Relaxed structures from a DFT study of P at the (20-21)[1-210] symmetric tilt grain boundary in hcp Ru

They can include metastable forms and reference structures, such as a clean host or a free molecule. Learned potentials proposed many of the starting structures, and made any amorphous part.

A periodic cell (PRu132), relaxed in r2SCAN with the first 18 atoms held:
133
Lattice="8.1123 0 0 -4.0562 8.8405 0 0 0 25.0707" pbc="T T T"
Ru 1.352 1.648 0
Ru 4.056 1.648 0
Ru 6.76 1.648 0
Ru -1.352 8.221 0
Ru 1.352 8.221 0
Ru 4.056 8.221 0
Ru -1.352 4.112 1.175
Ru 1.352 4.112 1.175
Ru 4.056 4.112 1.175
Ru -2.704 6.351 1.331
Ru 0 6.351 1.331
Ru 2.704 6.351 1.331
Ru -2.704 6.351 23.74
Ru 0 6.351 23.74
Ru 2.704 6.351 23.74
Ru -1.352 4.112 23.895
Ru 1.352 4.112 23.895
Ru 4.056 4.112 23.895
Ru 1.349 0.003 2.196
Ru 4.053 0.002 2.196
Ru 6.757 0.002 2.197
Ru 0 2.245 2.354
Ru 2.704 2.245 2.354
Ru 5.408 2.246 2.356
Ru -0.001 4.713 3.376
Ru 2.703 4.713 3.376
Ru 5.407 4.713 3.376
Ru -1.352 6.993 3.507
Ru 1.351 6.993 3.509
Ru 4.055 6.993 3.506
Ru -0.002 0.612 4.465
Ru 2.701 0.612 4.465
Ru 5.405 0.61 4.464
Ru 1.352 2.863 4.642
Ru 4.056 2.859 4.637
Ru 6.761 2.859 4.637
Ru -1.356 5.351 5.59
Ru 1.349 5.351 5.597
Ru 4.053 5.351 5.59
Ru -2.704 7.611 5.781
Ru 0 7.608 5.785
Ru 2.705 7.608 5.785
Ru 1.348 1.231 6.707
Ru 4.053 1.226 6.704
Ru 6.757 1.226 6.704
Ru 0.002 3.487 6.885
Ru 2.703 3.487 6.885
Ru 5.409 3.484 6.876
Ru -2.707 5.984 7.832
Ru 0 5.977 7.856
Ru 2.699 5.978 7.856
Ru -1.355 8.233 8.026
Ru 1.351 8.234 8.031
Ru 4.059 8.234 8.026
Ru -0.006 1.844 8.983
Ru 2.705 1.844 8.983
Ru 5.406 1.842 8.98
Ru -1.38 4.114 9.084
Ru 1.351 4.116 9.112
Ru 4.083 4.113 9.084
Ru -1.38 6.593 10.112
Ru 1.35 6.622 10.095
Ru 4.079 6.593 10.111
Ru 1.351 0.008 10.303
Ru -0.008 8.834 10.3
Ru 2.711 8.834 10.299
Ru 1.347 2.47 11.17
Ru 4.071 2.46 11.185
Ru 6.736 2.46 11.185
Ru -0.099 4.659 11.25
Ru 2.799 4.659 11.249
Ru 5.406 4.725 11.343
Ru 5.405 0.631 12.536
Ru 0.038 0.694 12.536
Ru 2.663 0.693 12.536
P 1.35 5.721 12.535
Ru -2.708 7.211 12.534
Ru -0.159 7.268 12.535
Ru 2.855 7.271 12.536
Ru 5.406 4.729 13.729
Ru -0.099 4.662 13.824
Ru 2.799 4.663 13.824
Ru 1.349 2.472 13.9
Ru 4.072 2.462 13.883
Ru 6.737 2.462 13.884
Ru 1.35 0.01 14.768
Ru -0.009 8.835 14.771
Ru 2.711 8.835 14.771
Ru -1.38 6.596 14.961
Ru 1.35 6.625 14.976
Ru 4.08 6.596 14.96
Ru -1.381 4.114 15.987
Ru 1.351 4.117 15.959
Ru 4.082 4.114 15.987
Ru -0.005 1.845 16.086
Ru 2.705 1.845 16.086
Ru 5.406 1.843 16.089
Ru -1.357 8.235 17.046
Ru 1.351 8.236 17.04
Ru 4.058 8.235 17.046
Ru -2.707 5.985 17.239
Ru 0 5.979 17.215
Ru 2.699 5.979 17.215
Ru 0.002 3.488 18.186
Ru 2.703 3.488 18.186
Ru 5.409 3.485 18.195
Ru 1.349 1.232 18.363
Ru 4.053 1.226 18.366
Ru 6.758 1.226 18.366
Ru -2.705 7.613 19.29
Ru -0.001 7.609 19.286
Ru 2.705 7.61 19.286
Ru -1.356 5.352 19.48
Ru 1.349 5.352 19.473
Ru 4.054 5.351 19.48
Ru 1.352 2.863 20.429
Ru 4.056 2.86 20.434
Ru 6.761 2.86 20.434
Ru -0.001 0.613 20.606
Ru 2.703 0.612 20.606
Ru 5.407 0.61 20.606
Ru -1.352 6.994 21.565
Ru 1.351 6.994 21.563
Ru 4.054 6.994 21.565
Ru -0.001 4.714 21.694
Ru 2.703 4.714 21.694
Ru 5.407 4.714 21.694
Ru 0 2.245 22.716
Ru 2.704 2.245 22.716
Ru 5.408 2.246 22.714
Ru 1.349 0.003 22.875
Ru 4.054 0.003 22.874
Ru 6.758 0.003 22.874

A slab (PRu132), relaxed in r2SCAN with the first 18 atoms held:
133
Lattice="8.1123 0 0 -4.0562 8.8405 0 0 0 36.81" pbc="T T F"
Ru -2.703 6.355 17.641
Ru 0.001 6.355 17.641
Ru 2.705 6.355 17.641
Ru -1.351 4.115 17.792
Ru 1.353 4.115 17.792
Ru 4.057 4.115 17.792
Ru 1.353 1.653 18.969
Ru 4.057 1.653 18.969
Ru 6.761 1.653 18.969
Ru -1.351 8.226 18.97
Ru 1.353 8.226 18.97
Ru 4.057 8.226 18.97
Ru -1.351 4.113 20.148
Ru 1.353 4.113 20.148
Ru 4.057 4.113 20.148
Ru -2.703 6.352 20.296
Ru 0.001 6.352 20.296
Ru 2.705 6.352 20.296
P 4.06 5.592 5.797
Ru 0.003 0.63 6.506
Ru 2.716 0.614 6.497
Ru 5.403 0.612 6.497
Ru -2.629 7.237 6.644
Ru 2.632 7.235 6.645
Ru 0.001 7.234 6.698
Ru 2.702 4.679 7.524
Ru 5.417 4.681 7.524
Ru 0.005 4.7 7.581
Ru 1.356 2.484 7.732
Ru 4.059 2.451 7.741
Ru 6.762 2.485 7.733
Ru -2.7 8.828 8.647
Ru 0.003 8.823 8.647
Ru 2.706 8.827 8.646
Ru -1.359 6.578 8.828
Ru 1.361 6.578 8.829
Ru 4.058 6.579 8.822
Ru 4.059 4.127 9.749
Ru -1.336 4.129 9.789
Ru 1.341 4.129 9.789
Ru 0.002 1.859 9.954
Ru 2.703 1.857 9.951
Ru 5.414 1.857 9.951
Ru -1.349 8.218 10.923
Ru 1.354 8.218 10.922
Ru 4.059 8.215 10.914
Ru -2.705 5.951 11.097
Ru 0.002 5.963 11.109
Ru 2.708 5.952 11.097
Ru 0.002 3.49 12.042
Ru 2.712 3.485 12.048
Ru 5.406 3.486 12.049
Ru 1.35 1.227 12.229
Ru 4.056 1.229 12.23
Ru 6.763 1.227 12.228
Ru -2.702 7.608 13.174
Ru 0.002 7.608 13.174
Ru 2.707 7.608 13.175
Ru -1.354 5.348 13.357
Ru 1.353 5.347 13.357
Ru 4.056 5.349 13.357
Ru 1.353 2.862 14.301
Ru 4.058 2.862 14.3
Ru 6.763 2.861 14.3
Ru 0.001 0.611 14.487
Ru 2.705 0.612 14.486
Ru 5.409 0.612 14.486
Ru -1.352 6.995 15.449
Ru 1.353 6.995 15.449
Ru 4.056 6.995 15.45
Ru 0.001 4.712 15.582
Ru 2.705 4.712 15.582
Ru 5.409 4.712 15.582
Ru 0.001 2.25 16.597
Ru 2.705 2.249 16.598
Ru 5.409 2.249 16.598
Ru 1.351 0.005 16.762
Ru 4.055 0.006 16.762
Ru 6.759 0.006 16.763
Ru 1.351 0.004 21.171
Ru 4.055 0.004 21.171
Ru 6.759 0.004 21.171
Ru 0 2.249 21.343
Ru 2.704 2.249 21.343
Ru 5.408 2.249 21.343
Ru 0 4.718 22.356
Ru 2.705 4.718 22.356
Ru 5.408 4.718 22.356
Ru -1.352 6.997 22.492
Ru 1.352 6.997 22.492
Ru 4.056 6.997 22.492
Ru -0.001 0.611 23.451
Ru 2.703 0.611 23.451
Ru 5.407 0.611 23.451
Ru 1.353 2.864 23.625
Ru 4.057 2.864 23.625
Ru 6.761 2.863 23.625
Ru -1.354 5.349 24.587
Ru 1.351 5.349 24.587
Ru 4.055 5.349 24.587
Ru -2.703 7.604 24.767
Ru 0.001 7.604 24.767
Ru 2.705 7.604 24.767
Ru 1.351 1.23 25.695
Ru 4.055 1.229 25.695
Ru 6.759 1.23 25.695
Ru 0 3.494 25.88
Ru 2.704 3.494 25.88
Ru 5.408 3.494 25.88
Ru -2.704 5.971 26.866
Ru 0 5.971 26.866
Ru 2.704 5.971 26.866
Ru -1.352 8.243 27.045
Ru 1.352 8.242 27.045
Ru 4.056 8.242 27.045
Ru -0.002 1.854 27.967
Ru 2.702 1.855 27.967
Ru 5.406 1.854 27.967
Ru -1.352 4.094 28.168
Ru 1.352 4.094 28.168
Ru 4.056 4.094 28.168
Ru -1.349 6.602 29.09
Ru 1.355 6.602 29.09
Ru 4.059 6.602 29.09
Ru -2.702 8.824 29.238
Ru 0.002 8.824 29.238
Ru 2.706 8.824 29.238
Ru 1.35 2.489 30.112
Ru 4.054 2.489 30.112
Ru 6.758 2.489 30.112
Ru 0 4.702 30.305
Ru 2.704 4.702 30.305
Ru 5.408 4.702 30.305

A slab (PRu132), relaxed in r2SCAN with the first 18 atoms held:
133
Lattice="8.1123 0 0 -4.0562 8.8405 0 0 0 36.81" pbc="T T F"
Ru -2.703 6.355 17.641
Ru 0.001 6.355 17.641
Ru 2.705 6.355 17.641
Ru -1.351 4.115 17.792
Ru 1.353 4.115 17.792
Ru 4.057 4.115 17.792
Ru 1.353 1.653 18.969
Ru 4.057 1.653 18.969
Ru 6.761 1.653 18.969
Ru -1.351 8.226 18.97
Ru 1.353 8.226 18.97
Ru 4.057 8.226 18.97
Ru -1.351 4.113 20.148
Ru 1.353 4.113 20.148
Ru 4.057 4.113 20.148
Ru -2.703 6.352 20.296
Ru 0.001 6.352 20.296
Ru 2.705 6.352 20.296
Ru 0.001 0.596 6.503
Ru 2.705 0.596 6.503
Ru 5.409 0.596 6.503
Ru -2.706 7.223 6.694
Ru -0.001 7.223 6.694
Ru 2.703 7.223 6.694
Ru 0.002 4.714 7.569
Ru 2.706 4.714 7.569
Ru 5.41 4.714 7.569
Ru 1.355 2.492 7.722
Ru 4.06 2.492 7.722
Ru 6.764 2.492 7.722
Ru -2.704 8.825 8.64
Ru 0 8.825 8.64
Ru 2.704 8.825 8.64
Ru -1.353 6.584 8.838
Ru 1.351 6.584 8.838
Ru 4.055 6.584 8.838
Ru -1.351 4.135 9.764
Ru 1.353 4.135 9.763
Ru 4.057 4.135 9.763
Ru 0 1.865 9.947
Ru 2.704 1.865 9.947
Ru 5.409 1.865 9.947
Ru -1.351 8.226 10.925
Ru 1.353 8.226 10.925
Ru 4.057 8.226 10.925
Ru -2.704 5.961 11.106
Ru 0 5.961 11.106
Ru 2.704 5.961 11.106
Ru 0.002 3.489 12.049
Ru 2.706 3.489 12.049
Ru 5.41 3.489 12.049
Ru 1.351 1.234 12.228
Ru 4.055 1.234 12.228
Ru 6.759 1.234 12.228
Ru -2.703 7.613 13.177
Ru 0.001 7.613 13.177
Ru 2.705 7.613 13.177
Ru -1.354 5.351 13.357
Ru 1.35 5.352 13.357
Ru 4.054 5.351 13.356
Ru 1.353 2.866 14.298
Ru 4.057 2.866 14.298
Ru 6.761 2.866 14.298
Ru 0 0.616 14.487
Ru 2.704 0.616 14.487
Ru 5.408 0.616 14.487
Ru -1.352 6.997 15.449
Ru 1.352 6.997 15.449
Ru 4.056 6.998 15.449
Ru 0.001 4.715 15.584
Ru 2.705 4.715 15.583
Ru 5.409 4.714 15.583
Ru 0.001 2.251 16.598
Ru 2.704 2.251 16.599
Ru 5.409 2.251 16.599
Ru 1.351 0.007 16.762
Ru 4.055 0.007 16.763
Ru 6.759 0.007 16.762
Ru 1.351 0.004 21.172
Ru 4.055 0.005 21.171
Ru 6.759 0.004 21.172
Ru 0 2.248 21.343
Ru 2.705 2.248 21.343
Ru 5.408 2.248 21.343
Ru 0.001 4.717 22.354
Ru 2.703 4.716 22.353
Ru 5.41 4.716 22.353
Ru -1.352 6.997 22.492
Ru 1.352 6.997 22.492
Ru 4.057 6.997 22.492
Ru -0.001 0.61 23.455
Ru 2.705 0.612 23.453
Ru 5.405 0.612 23.453
Ru 1.353 2.864 23.626
Ru 4.057 2.866 23.629
Ru 6.762 2.864 23.626
Ru -1.354 5.349 24.586
Ru 1.351 5.349 24.586
Ru 4.055 5.35 24.589
Ru -2.698 7.607 24.765
Ru 0.001 7.605 24.777
Ru 2.7 7.607 24.765
Ru 1.351 1.231 25.697
Ru 4.056 1.236 25.703
Ru 6.758 1.231 25.697
Ru 0 3.502 25.89
Ru 2.7 3.489 25.879
Ru 5.413 3.49 25.879
Ru -2.719 5.963 26.835
Ru 2.717 5.962 26.836
Ru 0 5.974 26.869
Ru 4.056 8.244 27.041
Ru -1.356 8.241 27.053
Ru 1.356 8.241 27.054
Ru 2.702 1.849 27.977
Ru 5.407 1.849 27.977
Ru -0.001 1.858 27.973
Ru -1.352 4.108 28.176
Ru 1.352 4.108 28.177
Ru 4.056 4.093 28.163
Ru -1.394 6.596 29.089
Ru 1.395 6.597 29.091
Ru 4.058 6.598 29.082
Ru 1.324 0.001 29.236
Ru 6.79 0.001 29.235
Ru 0.003 8.817 29.3
Ru 1.346 2.497 30.12
Ru 4.053 2.5 30.106
Ru 6.762 2.498 30.12
Ru 0.001 4.725 30.341
Ru 2.734 4.678 30.331
Ru 5.38 4.677 30.331
P -0.008 7.044 30.934

A slab (PRu132), relaxed in r2SCAN with the first 18 atoms held:
133
Lattice="8.1123 0 0 -4.0562 8.8405 0 0 0 36.81" pbc="T T F"
Ru -2.703 6.355 17.641
Ru 0.001 6.355 17.641
Ru 2.705 6.355 17.641
Ru -1.351 4.115 17.792
Ru 1.353 4.115 17.792
Ru 4.057 4.115 17.792
Ru 1.353 1.653 18.969
Ru 4.057 1.653 18.969
Ru 6.761 1.653 18.969
Ru -1.351 8.226 18.97
Ru 1.353 8.226 18.97
Ru 4.057 8.226 18.97
Ru -1.351 4.113 20.148
Ru 1.353 4.113 20.148
Ru 4.057 4.113 20.148
Ru -2.703 6.352 20.296
Ru 0.001 6.352 20.296
Ru 2.705 6.352 20.296
Ru 0.001 0.594 6.503
Ru 2.705 0.594 6.503
Ru 5.409 0.594 6.503
Ru -2.705 7.221 6.694
Ru -0.001 7.221 6.694
Ru 2.703 7.221 6.694
Ru 0.003 4.712 7.569
Ru 2.707 4.712 7.569
Ru 5.411 4.712 7.569
Ru 1.356 2.491 7.722
Ru 4.06 2.491 7.722
Ru 6.764 2.491 7.722
Ru -2.704 8.823 8.64
Ru 0 8.823 8.64
Ru 2.705 8.823 8.64
Ru -1.353 6.582 8.838
Ru 1.351 6.582 8.838
Ru 4.055 6.582 8.838
Ru -1.351 4.133 9.763
Ru 1.353 4.133 9.763
Ru 4.057 4.133 9.763
Ru 0.001 1.863 9.947
Ru 2.705 1.863 9.947
Ru 5.409 1.863 9.947
Ru -1.351 8.225 10.924
Ru 1.353 8.225 10.924
Ru 4.057 8.225 10.924
Ru -2.704 5.959 11.106
Ru 0.001 5.959 11.106
Ru 2.705 5.959 11.106
Ru 0.002 3.487 12.049
Ru 2.706 3.487 12.049
Ru 5.41 3.487 12.049
Ru 1.351 1.233 12.228
Ru 4.055 1.233 12.228
Ru 6.76 1.233 12.228
Ru -2.703 7.612 13.177
Ru 0.001 7.612 13.176
Ru 2.705 7.612 13.176
Ru -1.354 5.35 13.356
Ru 1.35 5.351 13.356
Ru 4.054 5.35 13.356
Ru 1.353 2.865 14.298
Ru 4.057 2.865 14.298
Ru 6.761 2.865 14.298
Ru 0 0.615 14.487
Ru 2.704 0.615 14.487
Ru 5.408 0.615 14.487
Ru -1.352 6.997 15.449
Ru 1.352 6.997 15.449
Ru 4.056 6.997 15.449
Ru 0.001 4.714 15.584
Ru 2.705 4.714 15.584
Ru 5.409 4.714 15.584
Ru 0 2.25 16.598
Ru 2.704 2.25 16.598
Ru 5.409 2.25 16.598
Ru 1.351 0.007 16.763
Ru 4.055 0.007 16.763
Ru 6.759 0.007 16.763
Ru 1.351 0.004 21.171
Ru 4.054 0.004 21.171
Ru 6.76 0.004 21.171
Ru 0 2.249 21.341
Ru 2.704 2.249 21.341
Ru 5.408 2.249 21.343
Ru 0.001 4.718 22.356
Ru 2.704 4.718 22.356
Ru 5.409 4.718 22.357
Ru -1.351 6.996 22.491
Ru 1.352 6.997 22.49
Ru 4.056 6.996 22.491
Ru 2.705 0.611 23.45
Ru -0.002 0.611 23.451
Ru 5.408 0.611 23.454
Ru 1.354 2.864 23.626
Ru 4.058 2.865 23.627
Ru 6.761 2.865 23.627
Ru -1.353 5.348 24.589
Ru 4.054 5.348 24.589
Ru 1.35 5.352 24.587
Ru -2.703 7.604 24.765
Ru 0.001 7.604 24.77
Ru 2.706 7.604 24.77
Ru 1.351 1.231 25.695
Ru 4.055 1.23 25.69
Ru 6.76 1.231 25.689
Ru 0.005 3.493 25.884
Ru 2.7 3.494 25.884
Ru 5.409 3.495 25.883
Ru -2.704 5.971 26.863
Ru 0.002 5.967 26.873
Ru 2.702 5.968 26.872
Ru -1.349 8.246 27.037
Ru 1.353 8.246 27.043
Ru 4.055 8.245 27.037
Ru 5.406 1.848 27.988
Ru -0.012 1.865 27.964
Ru 2.713 1.867 27.963
Ru -1.355 4.095 28.162
Ru 1.353 4.094 28.183
Ru 4.06 4.096 28.161
Ru -1.363 6.614 29.091
Ru 1.352 6.586 29.095
Ru 4.067 6.615 29.091
Ru -2.7 8.824 29.227
Ru -0.002 8.818 29.24
Ru 2.713 8.816 29.239
Ru 1.348 2.393 30.137
Ru 4.085 2.486 30.106
Ru 6.727 2.486 30.106
Ru 5.409 4.707 30.301
Ru -0.008 4.747 30.357
Ru 2.713 4.745 30.357
P 1.353 3.785 31.961

A slab (PRu131), relaxed in r2SCAN with the first 18 atoms held:
132
Lattice="8.1123 0 0 -4.0562 8.8405 0 0 0 36.81" pbc="T T F"
Ru -2.703 6.355 17.641
Ru 0.001 6.355 17.641
Ru 2.705 6.355 17.641
Ru -1.351 4.115 17.792
Ru 1.353 4.115 17.792
Ru 4.057 4.115 17.792
Ru 1.353 1.653 18.969
Ru 4.057 1.653 18.969
Ru 6.761 1.653 18.969
Ru -1.351 8.226 18.97
Ru 1.353 8.226 18.97
Ru 4.057 8.226 18.97
Ru -1.351 4.113 20.148
Ru 1.353 4.113 20.148
Ru 4.057 4.113 20.148
Ru -2.703 6.352 20.296
Ru 0.001 6.352 20.296
Ru 2.705 6.352 20.296
Ru 0.001 0.597 6.503
Ru 2.705 0.597 6.503
Ru 5.409 0.597 6.503
Ru -2.706 7.224 6.694
Ru -0.002 7.224 6.694
Ru 2.702 7.224 6.694
Ru 0.002 4.715 7.568
Ru 2.706 4.715 7.568
Ru 5.41 4.715 7.568
Ru 1.355 2.494 7.722
Ru 4.059 2.494 7.722
Ru 6.764 2.494 7.722
Ru -2.704 8.826 8.64
Ru 0 8.826 8.64
Ru 2.704 8.826 8.64
Ru -1.354 6.585 8.838
Ru 1.351 6.585 8.838
Ru 4.055 6.585 8.838
Ru -1.352 4.136 9.764
Ru 1.353 4.136 9.763
Ru 4.057 4.136 9.763
Ru 0 1.866 9.947
Ru 2.704 1.866 9.947
Ru 5.408 1.866 9.947
Ru -1.351 8.227 10.924
Ru 1.353 8.227 10.924
Ru 4.057 8.227 10.924
Ru -2.704 5.962 11.106
Ru 0 5.962 11.106
Ru 2.704 5.962 11.106
Ru 0.001 3.49 12.049
Ru 2.705 3.49 12.049
Ru 5.41 3.49 12.049
Ru 1.351 1.235 12.228
Ru 4.055 1.235 12.228
Ru 6.759 1.235 12.228
Ru -2.703 7.614 13.177
Ru 0.001 7.614 13.177
Ru 2.705 7.614 13.177
Ru -1.354 5.352 13.356
Ru 1.35 5.352 13.356
Ru 4.054 5.352 13.357
Ru 1.353 2.867 14.298
Ru 4.057 2.867 14.298
Ru 6.761 2.867 14.298
Ru 0 0.617 14.487
Ru 2.704 0.617 14.487
Ru 5.408 0.617 14.487
Ru -1.352 6.998 15.449
Ru 1.352 6.998 15.449
Ru 4.056 6.999 15.449
Ru 0.001 4.715 15.584
Ru 2.705 4.715 15.584
Ru 5.409 4.715 15.584
Ru 0 2.252 16.597
Ru 2.704 2.251 16.598
Ru 5.408 2.251 16.598
Ru 1.351 0.008 16.763
Ru 4.055 0.007 16.763
Ru 6.759 0.008 16.763
Ru 1.351 0.004 21.172
Ru 4.055 0.004 21.17
Ru 6.76 0.004 21.173
Ru 2.704 2.248 21.34
Ru 5.409 2.248 21.339
Ru 0.001 2.25 21.343
Ru 0.001 4.717 22.356
Ru 2.705 4.719 22.357
Ru 5.408 4.72 22.357
Ru -1.352 6.996 22.491
Ru 1.353 6.996 22.491
Ru 4.057 6.997 22.494
Ru 0 0.612 23.45
Ru 2.706 0.609 23.453
Ru 5.406 0.61 23.453
Ru 1.357 2.863 23.622
Ru 4.057 2.866 23.631
Ru 6.759 2.863 23.622
Ru -1.354 5.354 24.585
Ru 1.351 5.353 24.584
Ru 4.055 5.351 24.59
Ru -2.705 7.609 24.771
Ru 0.001 7.606 24.773
Ru 2.707 7.609 24.771
Ru 1.353 1.232 25.692
Ru 4.056 1.229 25.696
Ru 6.758 1.232 25.692
Ru 0.001 3.498 25.883
Ru 2.708 3.496 25.877
Ru 5.407 3.495 25.877
Ru -2.702 5.977 26.876
Ru 0 5.984 26.861
Ru 2.702 5.977 26.875
Ru 4.058 8.26 27.048
Ru -1.354 8.249 27.05
Ru 1.355 8.247 27.051
Ru 0 1.851 27.95
Ru 2.696 1.859 27.977
Ru 5.415 1.857 27.978
Ru -1.348 4.089 28.11
Ru 1.35 4.091 28.109
Ru 4.058 4.098 28.183
Ru -1.343 6.58 29.114
Ru 1.343 6.58 29.117
Ru 4.055 6.617 29.104
Ru -2.695 8.826 29.242
Ru 0.001 8.814 29.244
Ru 2.698 8.824 29.24
Ru 1.312 2.521 30.115
Ru 4.054 2.458 30.109
Ru 6.799 2.517 30.115
P -0.003 4.687 30.068
Ru 2.79 4.68 30.332
Ru 5.326 4.679 30.331
